Relaxed structures from a DFT study of the ligand transfer F* + BCl3 → Cl* + BFCl2, which hands Cl to the added Al atom (originally bonded to 5 F) on α-AlF3(01-12) with one added AlF3 unit

They can include metastable forms and reference structures, such as a clean host or a free molecule. Learned potentials proposed many of the starting structures, and made any amorphous part.

A slab (49 Al and 147 F atoms), relaxed in r2SCAN+rVV10 with the first 56 atoms held:
196
Lattice="13.872 0 0 0.5614 13.8607 0 0 0 27.5" pbc="T T F"
F 6.68 0.451 6
F 13.616 0.451 6.001
F 3.353 3.916 6
F 10.285 3.914 6.001
F 6.958 7.379 6.001
F 13.898 7.383 6
F 3.633 10.847 6
F 10.57 10.849 6
F 1.965 0.369 7.363
F 8.901 0.369 7.363
F 3.991 1.794 7.396
F 10.927 1.794 7.397
F 5.574 3.834 7.363
F 12.509 3.834 7.362
F 0.663 5.26 7.395
F 7.6 5.259 7.396
F 2.246 7.3 7.363
F 9.181 7.299 7.362
F 4.272 8.725 7.396
F 11.207 8.725 7.395
F 5.854 10.765 7.363
F 12.791 10.765 7.363
F 0.944 12.19 7.396
F 7.88 12.19 7.396
Al 0.153 0.141 7.579
Al 7.089 0.141 7.579
Al 3.762 3.606 7.579
Al 10.697 3.606 7.58
Al 0.434 7.072 7.579
Al 7.37 7.071 7.579
Al 4.042 10.536 7.579
Al 10.978 10.537 7.579
Al 3.605 0.18 7.966
Al 10.541 0.18 7.967
Al 0.277 3.646 7.966
Al 7.214 3.645 7.967
Al 3.886 7.111 7.966
Al 10.822 7.111 7.965
Al 0.559 10.576 7.966
Al 7.494 10.576 7.966
F 6.93 1.913 8.076
F 13.866 1.913 8.076
F 2.002 3.298 8.083
F 8.938 3.297 8.086
F 3.603 5.378 8.076
F 10.539 5.378 8.075
F 5.611 6.763 8.085
F 12.546 6.763 8.082
F 7.211 8.843 8.075
F 14.147 8.843 8.077
F 2.283 10.227 8.084
F 9.219 10.228 8.083
F 3.883 12.308 8.076
F 10.819 12.308 8.077
F 5.891 13.693 8.084
F 12.827 13.693 8.084
F 11.035 3.354 9.428
F 0.813 6.845 9.405
F 7.741 6.805 9.428
F 4.416 10.25 9.419
F 11.349 10.276 9.43
F 8.043 13.734 9.424
F 4.09 3.346 9.457
F 1.082 13.784 9.461
F 3.293 0.619 9.603
F 10.252 0.603 9.624
F 13.888 4.012 9.612
F 6.955 4.062 9.626
F 3.563 7.527 9.613
F 10.498 7.538 9.611
F 7.182 10.992 9.619
F 14.119 10.95 9.625
F 5.477 0.588 10.846
F 4.564 12.383 10.831
F 12.409 0.615 10.941
F 7.654 2.008 10.91
F 4.264 5.462 10.88
F 11.199 5.493 10.896
F 5.722 7.515 10.872
F 12.653 7.59 10.886
F 7.868 8.941 10.902
F 2.404 10.966 10.892
F 9.338 11 10.893
F 11.503 12.415 10.892
F 9.075 4.091 10.988
F 0.947 8.934 10.968
Al 7.225 0.273 11.143
F 0.687 2.021 11.1
F 2.123 4.052 11.084
Al 0.531 7.212 11.129
Al 7.468 7.197 11.147
Al 4.155 10.652 11.135
Al 11.093 10.681 11.15
Al 0.285 0.252 11.224
Al 3.906 3.72 11.213
Al 10.813 3.744 11.16
Al 3.761 0.253 11.303
Al 4.006 7.185 11.344
Al 10.94 7.228 11.346
Al 10.691 0.286 11.369
Al 7.359 3.734 11.386
Al 0.371 3.775 11.351
F 13.94 5.54 11.429
Al 0.688 10.662 11.381
Al 7.625 10.672 11.359
F 12.508 3.369 11.508
F 3.515 2.001 11.641
F 10.403 2.047 11.633
F 5.636 3.348 11.554
F 7.08 5.498 11.627
F 2.247 6.858 11.592
F 9.187 6.888 11.611
F 3.768 8.955 11.613
F 10.675 8.988 11.615
F 5.871 10.346 11.618
F 12.802 10.337 11.633
F 7.38 12.436 11.62
F 14.304 12.398 11.579
F 2.587 13.764 11.587
F 9.497 13.799 11.62
F 6.894 0.732 12.889
F 3.848 4.182 12.944
F 10.696 4.207 12.944
F 14.094 7.485 12.925
F 7.14 7.648 12.888
F 3.845 11.126 12.877
F 10.79 11.158 12.891
F 13.888 0.482 12.977
F 4.79 13.741 12.99
F 11.075 0.01 13.089
F 7.689 3.485 13.132
F 0.373 3.932 13.113
F 4.396 6.918 13.058
F 11.317 6.965 13.064
F 1.067 10.423 13.118
F 8.001 10.396 13.087
F 2.198 0.627 14.241
F 4.323 2.034 14.302
F 2.336 7.478 14.341
F 9.061 0.624 14.401
F 11.239 2.169 14.392
F 9.275 7.589 14.382
F 4.503 9.034 14.389
F 11.45 9.097 14.392
F 5.981 10.997 14.443
F 8.135 12.528 14.425
Al 7.324 0.404 14.534
F 2.22 3.42 14.476
F 7.84 5.601 14.505
Al 7.535 7.334 14.542
Al 4.241 10.767 14.523
Al 11.188 10.836 14.544
F 12.937 11.033 14.486
Al 10.922 3.885 14.634
Al 0.611 7.311 14.603
F 1.275 12.502 14.607
Al 3.917 0.331 14.724
Al 0.441 0.391 14.734
F 13.927 2.127 14.671
Al 3.976 3.777 14.702
F 5.726 4.045 14.658
Al 10.845 0.416 14.916
Al 0.532 3.799 14.902
Al 4.099 7.27 14.882
Al 11.024 7.367 14.887
Al 7.756 10.776 14.928
Al 7.486 3.839 15.013
F 0.872 5.583 15.026
Al 0.828 10.777 14.988
F 5.67 0.067 15.12
F 9.294 3.523 15.116
F 12.624 4.124 15.145
F 3.747 5.496 15.099
F 10.695 5.573 15.097
F 5.903 7.004 15.109
F 12.817 7.039 15.096
F 0.524 8.958 15.148
F 2.64 10.454 15.147
F 9.556 10.494 15.111
F 4.131 12.451 15.114
F 12.61 0.08 15.165
F 7.198 2.019 15.195
F 7.425 8.979 15.157
F 11.057 12.476 15.157
F 1.071 0.818 16.405
F 3.502 0.829 16.383
F 3.587 3.25 16.408
F 3.751 7.722 16.446
F 10.502 0.896 16.473
F 10.736 7.787 16.471
F 7.459 11.21 16.505
F 1.044 3.364 16.575
F 7.342 4.225 16.621
F 0.522 11.069 16.593
Al 2.3 2.064 16.987
F 2.338 2.022 18.612

A slab (49 Al, 1 B, 3 Cl and 147 F atoms), relaxed in r2SCAN+rVV10 with the first 56 atoms held:
200
Lattice="13.872 0 0 0.5614 13.8607 0 0 0 27.5" pbc="T T F"
F 6.68 0.451 6
F 13.616 0.451 6.001
F 3.353 3.916 6
F 10.285 3.914 6.001
F 6.958 7.379 6.001
F 13.898 7.383 6
F 3.633 10.847 6
F 10.57 10.849 6
F 1.965 0.369 7.363
F 8.901 0.369 7.363
F 3.991 1.794 7.396
F 10.927 1.794 7.397
F 5.574 3.834 7.363
F 12.509 3.834 7.362
F 0.663 5.26 7.395
F 7.6 5.259 7.396
F 2.246 7.3 7.363
F 9.181 7.299 7.362
F 4.272 8.725 7.396
F 11.207 8.725 7.395
F 5.854 10.765 7.363
F 12.791 10.765 7.363
F 0.944 12.19 7.396
F 7.88 12.19 7.396
Al 0.153 0.141 7.579
Al 7.089 0.141 7.579
Al 3.762 3.606 7.579
Al 10.697 3.606 7.58
Al 0.434 7.072 7.579
Al 7.37 7.071 7.579
Al 4.042 10.536 7.579
Al 10.978 10.537 7.579
Al 3.605 0.18 7.966
Al 10.541 0.18 7.967
Al 0.277 3.646 7.966
Al 7.214 3.645 7.967
Al 3.886 7.111 7.966
Al 10.822 7.111 7.965
Al 0.559 10.576 7.966
Al 7.494 10.576 7.966
F 6.93 1.913 8.076
F 13.866 1.913 8.076
F 2.002 3.298 8.083
F 8.938 3.297 8.086
F 3.603 5.378 8.076
F 10.539 5.378 8.075
F 5.611 6.763 8.085
F 12.546 6.763 8.082
F 7.211 8.843 8.075
F 14.147 8.843 8.077
F 2.283 10.227 8.084
F 9.219 10.228 8.083
F 3.883 12.308 8.076
F 10.819 12.308 8.077
F 5.891 13.693 8.084
F 12.827 13.693 8.084
F 4.103 3.343 9.442
F 0.808 6.842 9.408
F 7.742 6.812 9.426
F 4.418 10.254 9.42
F 11.349 10.271 9.429
F 8.041 13.736 9.428
F 11.019 3.369 9.471
F 1.084 13.768 9.452
F 3.301 0.617 9.605
F 10.244 0.611 9.617
F 13.853 4.031 9.599
F 6.967 4.072 9.622
F 3.559 7.533 9.611
F 10.505 7.517 9.621
F 7.181 11 9.617
F 14.117 10.955 9.624
F 4.57 12.389 10.836
F 5.483 0.599 10.871
F 12.408 0.602 10.937
F 7.647 2.01 10.907
F 4.264 5.471 10.878
F 5.718 7.531 10.865
F 12.648 7.58 10.896
F 7.87 8.951 10.893
F 2.405 10.971 10.887
F 9.341 11.003 10.894
F 11.504 12.409 10.88
F 0.694 2.009 11.036
F 2.128 4.055 10.986
F 11.197 5.482 10.966
F 0.943 8.934 10.96
F 9.079 4.084 11.051
Al 0.528 7.208 11.132
Al 7.464 7.208 11.144
Al 4.157 10.657 11.135
Al 11.093 10.674 11.147
Al 0.293 0.251 11.208
Al 7.23 0.277 11.15
Al 3.894 3.726 11.194
Al 10.822 3.737 11.248
Al 3.764 0.259 11.308
Al 10.689 0.279 11.338
Al 0.384 3.767 11.313
Al 4.005 7.193 11.342
Al 7.346 3.745 11.374
F 13.949 5.534 11.448
Al 10.937 7.219 11.366
Al 0.691 10.662 11.375
Al 7.625 10.678 11.356
F 5.617 3.361 11.532
F 12.533 3.356 11.536
F 3.503 2.005 11.635
F 7.067 5.514 11.612
F 2.247 6.863 11.595
F 9.178 6.9 11.619
F 3.765 8.962 11.614
F 10.677 8.987 11.62
F 12.803 10.34 11.633
F 5.872 10.351 11.621
F 7.381 12.441 11.621
F 14.307 12.4 11.583
F 2.59 13.761 11.587
F 9.504 13.791 11.616
F 10.414 2.02 11.659
F 6.96 0.721 12.915
F 3.789 4.177 12.929
F 14.09 7.504 12.921
F 7.135 7.682 12.881
F 3.845 11.136 12.879
F 10.793 11.163 12.893
F 0.02 0.505 12.961
F 0.537 3.858 13.047
F 4.803 13.753 12.996
F 7.606 3.484 13.101
F 10.741 4.117 13.05
F 4.4 6.931 13.055
F 11.305 6.967 13.086
F 1.076 10.424 13.111
F 8.005 10.411 13.086
F 11.605 13.83 13.076
F 2.21 0.643 14.219
F 4.355 2.045 14.308
F 2.34 7.526 14.329
F 7.82 5.626 14.423
F 9.271 7.61 14.42
F 4.512 9.053 14.395
F 11.466 9.085 14.395
F 5.983 11.028 14.445
F 8.158 12.546 14.424
F 11.206 2.08 14.49
F 2.239 3.341 14.519
Al 7.529 7.352 14.533
Al 4.243 10.785 14.525
Al 11.198 10.808 14.538
F 12.939 11.044 14.456
Al 7.317 0.417 14.584
F 9.089 0.622 14.638
F 5.695 4.107 14.623
Al 0.617 7.32 14.594
F 1.292 12.514 14.582
Al 3.924 0.349 14.727
Al 0.468 0.406 14.712
F 13.893 2.13 14.672
Al 3.967 3.789 14.695
Al 10.89 0.353 14.84
Al 0.546 3.805 14.845
Al 10.913 3.845 14.837
F 12.686 4.218 14.885
Al 4.094 7.283 14.876
Al 11.027 7.345 14.91
Al 7.759 10.79 14.922
F 9.199 3.49 14.966
Al 7.45 3.877 14.955
F 0.925 5.588 14.955
Al 0.834 10.785 14.971
F 12.625 0.043 15.135
F 5.668 0.052 15.146
F 7.117 2.055 15.143
F 3.712 5.512 15.076
F 10.66 5.583 15.14
F 5.898 7.019 15.11
F 12.834 7.03 15.108
F 0.517 8.972 15.143
F 9.565 10.502 15.109
F 4.123 12.469 15.117
F 7.412 9.002 15.15
F 2.641 10.466 15.153
F 11.078 12.466 15.181
F 1.07 0.839 16.384
F 3.491 0.866 16.373
F 3.605 3.289 16.423
F 3.744 7.726 16.443
F 1.019 3.399 16.549
F 10.767 7.813 16.487
F 7.48 11.239 16.499
F 10.753 0.702 16.615
F 7.325 4.307 16.556
F 0.503 11.112 16.567
Al 2.288 2.115 16.966
Cl 11.131 3.372 17.156
B 10.396 1.621 17.743
Cl 8.616 1.671 17.85
F 2.309 2.056 18.591
Cl 11.311 1.138 19.176

A slab (49 Al, 1 Cl and 146 F atoms), relaxed in r2SCAN+rVV10 with the first 56 atoms held:
196
Lattice="13.872 0 0 0.5614 13.8607 0 0 0 27.5" pbc="T T F"
F 6.68 0.451 6
F 13.616 0.451 6.001
F 3.353 3.916 6
F 10.285 3.914 6.001
F 6.958 7.379 6.001
F 13.898 7.383 6
F 3.633 10.847 6
F 10.57 10.849 6
F 1.965 0.369 7.363
F 8.901 0.369 7.363
F 3.991 1.794 7.396
F 10.927 1.794 7.397
F 5.574 3.834 7.363
F 12.509 3.834 7.362
F 0.663 5.26 7.395
F 7.6 5.259 7.396
F 2.246 7.3 7.363
F 9.181 7.299 7.362
F 4.272 8.725 7.396
F 11.207 8.725 7.395
F 5.854 10.765 7.363
F 12.791 10.765 7.363
F 0.944 12.19 7.396
F 7.88 12.19 7.396
Al 0.153 0.141 7.579
Al 7.089 0.141 7.579
Al 3.762 3.606 7.579
Al 10.697 3.606 7.58
Al 0.434 7.072 7.579
Al 7.37 7.071 7.579
Al 4.042 10.536 7.579
Al 10.978 10.537 7.579
Al 3.605 0.18 7.966
Al 10.541 0.18 7.967
Al 0.277 3.646 7.966
Al 7.214 3.645 7.967
Al 3.886 7.111 7.966
Al 10.822 7.111 7.965
Al 0.559 10.576 7.966
Al 7.494 10.576 7.966
F 6.93 1.913 8.076
F 13.866 1.913 8.076
F 2.002 3.298 8.083
F 8.938 3.297 8.086
F 3.603 5.378 8.076
F 10.539 5.378 8.075
F 5.611 6.763 8.085
F 12.546 6.763 8.082
F 7.211 8.843 8.075
F 14.147 8.843 8.077
F 2.283 10.227 8.084
F 9.219 10.228 8.083
F 3.883 12.308 8.076
F 10.819 12.308 8.077
F 5.891 13.693 8.084
F 12.827 13.693 8.084
F 11.034 3.354 9.427
F 0.812 6.846 9.406
F 7.741 6.805 9.428
F 4.416 10.25 9.419
F 11.349 10.276 9.431
F 8.043 13.734 9.424
F 4.089 3.346 9.457
F 1.082 13.784 9.461
F 3.294 0.619 9.603
F 10.252 0.602 9.624
F 13.89 4.013 9.612
F 6.956 4.062 9.626
F 3.562 7.527 9.613
F 10.498 7.538 9.612
F 14.119 10.95 9.625
F 7.182 10.993 9.619
F 5.478 0.589 10.847
F 4.564 12.383 10.831
F 12.409 0.614 10.94
F 7.655 2.007 10.911
F 4.263 5.462 10.88
F 11.199 5.492 10.896
F 5.721 7.515 10.871
F 12.653 7.59 10.887
F 7.867 8.941 10.902
F 2.404 10.966 10.892
F 9.338 10.999 10.895
F 11.502 12.414 10.894
F 9.075 4.09 10.99
F 0.947 8.933 10.969
Al 7.225 0.273 11.144
F 0.688 2.021 11.098
F 2.124 4.052 11.089
Al 0.53 7.212 11.13
Al 7.467 7.197 11.146
Al 4.155 10.653 11.134
Al 0.285 0.252 11.223
Al 3.907 3.72 11.213
Al 10.813 3.742 11.159
Al 11.093 10.68 11.151
Al 3.762 0.253 11.303
Al 4.005 7.186 11.344
Al 10.94 7.227 11.346
Al 10.692 0.285 11.37
Al 7.359 3.733 11.387
Al 0.371 3.775 11.351
F 13.94 5.54 11.43
Al 0.688 10.662 11.381
Al 7.625 10.672 11.36
F 12.509 3.367 11.505
F 3.515 2.001 11.642
F 10.404 2.045 11.633
F 5.637 3.346 11.552
F 7.079 5.498 11.627
F 2.246 6.858 11.594
F 9.186 6.888 11.611
F 3.768 8.955 11.613
F 10.675 8.987 11.616
F 5.871 10.347 11.618
F 12.802 10.336 11.633
F 7.38 12.436 11.621
F 14.305 12.398 11.579
F 2.587 13.764 11.587
F 9.497 13.798 11.621
F 6.896 0.733 12.891
F 3.856 4.183 12.945
F 10.699 4.204 12.942
F 14.092 7.486 12.928
F 7.136 7.648 12.887
F 3.845 11.126 12.877
F 10.792 11.154 12.893
F 13.888 0.485 12.976
F 4.792 13.741 12.989
F 11.075 0.007 13.089
F 7.685 3.484 13.132
F 0.367 3.931 13.113
F 4.394 6.919 13.058
F 11.319 6.966 13.064
F 1.065 10.421 13.118
F 8.002 10.396 13.087
F 2.199 0.628 14.239
F 4.323 2.035 14.302
F 2.333 7.478 14.342
F 9.062 0.624 14.406
F 11.241 2.165 14.392
F 9.273 7.589 14.371
F 4.504 9.034 14.388
F 11.447 9.095 14.41
F 5.981 10.998 14.44
F 8.135 12.529 14.426
Al 7.325 0.405 14.536
F 2.22 3.427 14.471
F 7.838 5.601 14.5
Al 7.534 7.333 14.541
Al 4.242 10.768 14.522
Al 11.187 10.835 14.548
F 12.937 11.029 14.492
Al 10.924 3.88 14.632
Al 0.608 7.313 14.606
F 1.278 12.502 14.597
Al 3.917 0.332 14.723
Al 0.444 0.391 14.732
F 13.929 2.126 14.672
Al 3.974 3.776 14.703
F 5.725 4.044 14.671
Al 10.847 0.413 14.916
Al 0.533 3.798 14.902
Al 4.097 7.271 14.882
Al 11.018 7.361 14.888
Al 7.754 10.777 14.928
Al 7.488 3.841 15.014
F 0.867 5.584 15.027
Al 0.831 10.779 14.987
F 5.67 0.069 15.12
F 9.296 3.517 15.11
F 12.624 4.121 15.148
F 3.747 5.497 15.101
F 10.694 5.567 15.089
F 5.902 7.004 15.11
F 12.813 7.043 15.103
F 2.641 10.453 15.145
F 9.554 10.496 15.114
F 4.131 12.452 15.114
F 12.613 0.077 15.162
F 7.199 2.02 15.199
F 0.525 8.96 15.155
F 7.426 8.978 15.157
F 11.057 12.475 15.158
F 1.074 0.816 16.405
F 3.502 0.829 16.383
F 3.583 3.247 16.409
F 3.749 7.725 16.445
F 10.508 0.892 16.475
F 10.712 7.764 16.473
F 7.456 11.211 16.505
F 1.046 3.361 16.574
F 7.357 4.231 16.623
F 0.533 11.082 16.593
Al 2.301 2.059 17.015
Cl 2.352 2.003 19.078
